Relaxed surfaces of BeSnSb2 (I-42d)

Miller indices refer to the conventional cell with roughly a = 6.1 Å, c = 12.3 Å. A slab's termination, or an adsorbate's site, needn't be the most stable one. Unless it was free, the lattice is the bulk crystal's, which may come from another functional.

A (112) slab (6 Be, 12 Sb and 6 Sn atoms), relaxed in r2SCAN+rVV10 with the first 8 atoms held:
24
Lattice="7.4279 0 0 0 8.5611 0 0 0 22.3336" pbc="T T F"
Sb 5.097 4.057 10.638
Sb 1.383 6.644 10.638
Sb 4.839 0.223 11.003
Sb 1.125 1.917 11.003
Be 2.494 0 11.695
Be 6.208 2.14 11.695
Sn 2.494 4.281 11.695
Sn 6.208 6.421 11.695
Sb 3.23 2.308 6.991
Sb 6.944 8.393 6.991
Sb 6.599 4.483 7.943
Sb 2.885 6.218 7.943
Sn 4.419 0.043 8.202
Sn 0.705 2.097 8.202
Be 4.208 4.183 8.161
Be 0.494 6.519 8.161
Sb 6.181 2.242 14.155
Sb 2.467 8.459 14.155
Sb 2.397 4.356 14.517
Sb 6.111 6.345 14.517
Be 7.38 4.284 14.558
Be 3.666 6.417 14.558
Sn 0.022 0.101 15.631
Sn 3.736 2.039 15.631

A (110) slab (6 Be, 12 Sb and 6 Sn atoms), relaxed in r2SCAN+rVV10:
24
Lattice="7.4279 0 0 -2.4943 6.9966 0 0 0 25.428" pbc="T T F"
Sb -1.395 5.982 7.031
Sb 3.716 2.901 7.22
Sn 3.484 0.237 7.812
Be 5.901 3.691 7.89
Sb 0.192 2.761 9.29
Be 2.565 3.375 9.411
Sn -2.427 6.95 9.482
Sb 2.43 5.819 9.736
Sb 3.656 2.382 11.382
Sn -1.169 3.432 11.673
Be 1.291 6.935 11.662
Sb -1.056 6.244 11.853
Sb 2.658 6.244 13.575
Sn 2.545 3.432 13.755
Be -2.423 6.935 13.766
Sb -0.058 2.382 14.046
Sb -1.284 5.819 15.692
Sn 1.287 6.95 15.946
Be -1.149 3.375 16.017
Sb 3.906 2.761 16.138
Be 2.187 3.691 17.538
Sn 7.198 0.237 17.616
Sb 0.002 2.901 18.208
Sb 2.319 5.982 18.397

A (114) slab (10 Be, 20 Sb and 10 Sn atoms), relaxed in r2SCAN+rVV10 with the first 16 atoms held:
40
Lattice="8.5611 0 0 4.2805 10.4949 0 0 0 25.6801" pbc="T T F"
Sb 10.478 6.307 10.854
Sn 2.14 3.502 10.983
Be 6.421 3.502 10.983
Sb 6.644 5.943 11.112
Sb 4.504 9.809 12.092
Sn 4.281 7.003 12.221
Be 8.561 7.003 12.221
Sb 8.338 9.445 12.35
Sb 6.198 2.816 13.33
Be 2.14 0.01 13.459
Sn 6.421 0.01 13.459
Sb 2.364 2.451 13.588
Sb 8.784 6.317 14.568
Be 4.281 3.511 14.697
Sn 8.561 3.511 14.697
Sb 4.057 5.953 14.826
Sb 4.05 6.123 7.006
Sb 8.606 6.433 6.955
Sn 9.588 3.987 7.72
Be 3.518 4.008 7.867
Sb 6.114 9.766 8.183
Be 10.652 6.87 8.317
Sn 6.276 6.951 8.482
Sb 10.879 9.176 9.003
Sb 4.512 2.739 9.639
Sn 8.414 10.405 9.646
Be 4.292 10.454 9.716
Sb 8.316 2.467 9.792
Sb 6.449 9.821 15.825
Sn 6.444 6.999 15.966
Be 10.651 6.996 15.967
Sb 10.805 9.479 16.106
Be 0.042 0.072 16.585
Sb 4.614 2.769 17.042
Sb 8.451 2.374 17.337
Sn 2.19 3.94 17.828
Be 6.639 3.883 17.81
Sn 8.567 10.41 17.751
Sb 9.938 6.481 18.408
Sb 7.083 6.119 18.58

A (116) slab (12 Be, 24 Sb and 12 Sn atoms), relaxed in r2SCAN+rVV10 with the first 16 atoms held:
48
Lattice="8.5611 0 0 0 14.2041 0 0 0 23.9797" pbc="T T F"
Sn 2.14 1.957 10.799
Be 6.421 1.957 10.799
Sn 0 9.059 10.799
Be 4.281 9.059 10.799
Sb 1.917 4.742 11.161
Sb 0.223 11.844 11.161
Sb 6.644 4.338 11.352
Sb 4.057 11.44 11.352
Be 0 5.189 12.628
Sn 4.281 5.189 12.628
Be 2.14 12.291 12.628
Sn 6.421 12.291 12.628
Sb 6.198 0.872 12.99
Sb 4.504 7.974 12.99
Sb 2.364 0.468 13.181
Sb 8.338 7.57 13.181
Sb 4.037 5.264 7.381
Sb 0.15 5.581 7.351
Sb 6.664 12.366 7.381
Sb 1.99 12.683 7.351
Sn 1.076 3.009 7.676
Sn 1.065 10.111 7.676
Be 3.575 3.008 7.835
Be 7.126 10.11 7.835
Sn 6.352 5.712 8.869
Be 2.145 5.811 8.887
Sn 4.35 12.814 8.869
Be 8.557 12.913 8.887
Sb 8.34 1.15 9.444
Sb 4.511 1.423 9.365
Sb 2.361 8.252 9.444
Sb 6.19 8.525 9.365
Be 4.356 1.153 14.504
Sn 8.533 1.257 14.526
Be 6.345 8.255 14.504
Sn 2.168 8.36 14.526
Sb 0.286 4.115 14.86
Sb 1.854 11.217 14.86
Sb 4.105 3.557 15.009
Sb 6.596 10.659 15.009
Be 2.361 4.971 15.828
Be 8.341 12.073 15.828
Sn 6.367 4.942 15.888
Sn 4.335 12.044 15.888
Sb 5.037 0.298 16.83
Sb 5.664 7.4 16.83
Sb 2.804 7.058 16.956
Sb 7.897 14.16 16.956
